Relaxed surfaces of Ag2In2Se3S (C2)

Miller indices refer to the conventional cell with roughly a = 13.3 Å, b = 6.2 Å, c = 6.1 Å, beta = 116.8°. A slab's termination, or an adsorbate's site, needn't be the most stable one. Unless it was free, the lattice is the bulk crystal's, which may come from another functional.

A (110) slab (6 Ag, 6 In, 3 S and 9 Se atoms), relaxed in r2SCAN+rVV10 with the first 10 atoms held:
24
Lattice="5.9664 0 0 -3.0031 6.5453 0 0 0 29.9769" pbc="T T F"
Se 0 2.156 11.942
Ag 4.141 3.976 12.617
Se -0.033 5.975 13.213
Ag 1.826 1.692 13.828
S 2.983 3.673 14.804
In 1.459 5.588 15.291
Se 0.033 1.064 15.817
In 4.507 3 16.663
Se 0 5.027 17.36
Ag 1.177 0.303 18.035
Se 0.443 3.293 7.451
Ag 4.51 1.952 8.241
Ag -1.037 4.881 8.8
S 2.858 0.698 9.395
In 1.356 2.712 9.772
Se 2.926 4.717 10.442
In 4.471 0.167 11.244
Se 3.011 2.267 18.641
Ag 1.396 4.169 19.451
S 2.769 6.289 20.04
In 4.467 1.803 20.754
In -1.194 5.866 21.353
Se 0.04 3.67 21.64
Se 2.817 1.223 22.621

A (30-1) slab (10 Ag, 10 In, 5 S and 15 Se atoms), relaxed in r2SCAN+rVV10:
40
Lattice="6.1314 0 0 0 16.5896 0 0 0 22.9586" pbc="T T F"
Se 1.538 2.023 6.742
Se 1.308 6.058 7.082
S 1.667 14.354 7.192
Se 1.427 10.16 7.353
Ag 0.531 16.469 7.758
In 0.334 3.821 7.93
Ag 0.34 12.49 7.961
In 0.246 8.081 8.197
Ag 2.59 1.966 9.11
Ag 2.811 5.561 9.201
In 2.888 14.426 9.249
Se 4.441 16.536 9.227
Se 4.186 7.971 9.447
In 2.944 10.305 9.44
S 4.601 3.819 9.502
Se 4.475 12.341 9.556
Ag 6.112 8.129 11.261
In 5.916 16.425 11.316
Se 1.418 1.879 11.479
Se 1.445 5.923 11.467
S 1.475 10.174 11.479
Se 1.445 14.424 11.491
In 5.916 3.922 11.643
Ag 6.112 12.218 11.698
Se 4.475 8.006 13.402
In 2.944 10.043 13.519
Se 4.186 12.376 13.511
S 4.601 16.528 13.456
Se 4.441 3.811 13.732
In 2.888 5.921 13.71
Ag 2.59 1.792 13.849
Ag 2.811 14.786 13.758
In 0.246 12.266 14.762
Ag 0.34 7.857 14.998
In 0.334 16.526 15.028
Ag 0.531 3.878 15.2
Se 1.427 10.187 15.606
S 1.667 5.993 15.766
Se 1.308 14.289 15.877
Se 1.538 1.735 16.217

A (110) slab (6 Ag, 6 In, 3 S and 9 Se atoms), relaxed in r2SCAN+rVV10 with the first 10 atoms held:
24
Lattice="5.9664 0 0 -3.0031 6.5453 0 0 0 29.6755" pbc="T T F"
Ag 1.826 1.692 11.641
S 2.983 3.673 12.617
In 1.459 5.588 13.104
Se 0.033 1.064 13.63
In 4.507 3 14.476
Se 0 5.027 15.172
Ag 1.177 0.303 15.847
Se 2.971 2.302 16.444
Ag 1.826 4.564 17.058
S 0.02 -0.001 18.035
S 2.92 0.786 7.255
Se 3.106 4.845 8.055
In 1.928 2.621 8.411
In 4.521 0.115 8.966
Se -0.125 2.221 9.861
Ag 4.033 4.189 10.399
Se 0.015 6.003 11.014
In 4.459 1.89 18.526
Se -0.054 3.997 18.987
In -1.575 5.862 20.004
Se 2.854 1.468 20.535
Ag 1.719 3.929 20.815
Ag 4.623 0.143 21.65
Se 3.441 5.151 22.27

A (001) slab (6 Ag, 6 In, 3 S and 9 Se atoms), relaxed in r2SCAN+rVV10 with the first 10 atoms held:
24
Lattice="6.1314 0 0 -3.0657 6.5162 0 0 0 30.0575" pbc="T T F"
Ag -0.08 4.738 12.267
Se 1.383 0.268 12.495
In 3.037 2.123 13.213
S 1.71 4.125 13.89
In 3.037 6.127 14.568
Se 4.449 1.465 15.286
Ag -0.08 3.511 15.513
Se -1.529 5.499 16.538
Ag 2.985 0.972 17.562
Se 1.383 3.018 17.79
Se -1.586 4.027 7.269
S 1.585 1.498 8.335
In -0.454 5.827 8.574
In 2.992 3.344 9.18
Se 1.53 5.349 10.093
Ag 0.049 0.958 10.204
Se 4.541 2.789 11.223
In 3.041 4.858 18.511
S 4.778 0.358 19.187
In 0.057 2.305 19.933
Se -1.428 4.413 20.476
Ag 2.818 0.371 20.656
Ag 2.918 3.105 21.568
Se 1.095 1.565 22.147

A (20-1) slab (6 Ag, 6 In, 3 S and 9 Se atoms), relaxed in r2SCAN+rVV10 with the first 10 atoms held:
24
Lattice="6.1314 0 0 -3.0657 6.4979 0 0 0 29.4119" pbc="T T F"
Se 1.383 5.18 11.592
Ag -0.08 3.039 12.51
S 1.71 1.36 12.951
Ag 2.985 6.18 13.391
Se -1.683 4.039 14.309
In 3.037 1.969 14.974
Se 4.602 0 15.605
In -0.029 4.529 16.236
Se 1.383 2.459 16.902
Ag -0.08 0.318 17.82
S 1.888 4.109 7.374
Ag 0.083 5.534 7.922
Ag 0.261 2.755 8.609
Se 1.307 0.296 8.998
In 2.902 4.668 9.522
Se 4.503 2.751 10.329
In 3.008 0.714 10.926
S -1.359 5.118 18.248
Ag 2.864 3.583 18.775
Se 4.315 1.301 19.529
In -0.023 5.619 20.322
In 0.34 1.579 20.847
Se 1.603 3.777 21.09
Se -1.772 6.133 22.106

A (11-1) slab (6 Ag, 6 In, 3 S and 9 Se atoms), relaxed in r2SCAN+rVV10 with the first 8 atoms held:
24
Lattice="7.2013 0 0 -2.1029 6.8702 0 0 0 25.5627" pbc="T T F"
Ag 3.211 6.466 11.476
In 0.628 3.273 11.729
Se 0.529 0.682 11.771
S 3.004 4.017 11.892
Se 4.245 0.641 13.785
Se -0.568 4.235 13.818
In 4.251 3.231 13.906
Ag 1.711 0.097 14.087
Se 3.295 4.243 7.018
S 0.636 0.728 7.614
In 3.594 6.492 8.046
Ag 1.235 3.172 8.065
Ag 3.841 3.792 9.522
Se 4.16 0.993 9.573
Se -0.583 4.192 9.638
In -0.293 6.773 9.626
Se 2.914 4.108 15.934
In 3.254 6.69 15.997
S 0.453 0.786 16.132
Ag 0.218 3.446 16.233
Ag 4.694 3.157 17.538
In -0.153 6.326 17.557
Se 4.161 0.621 18.137
Se -0.448 4.117 18.664
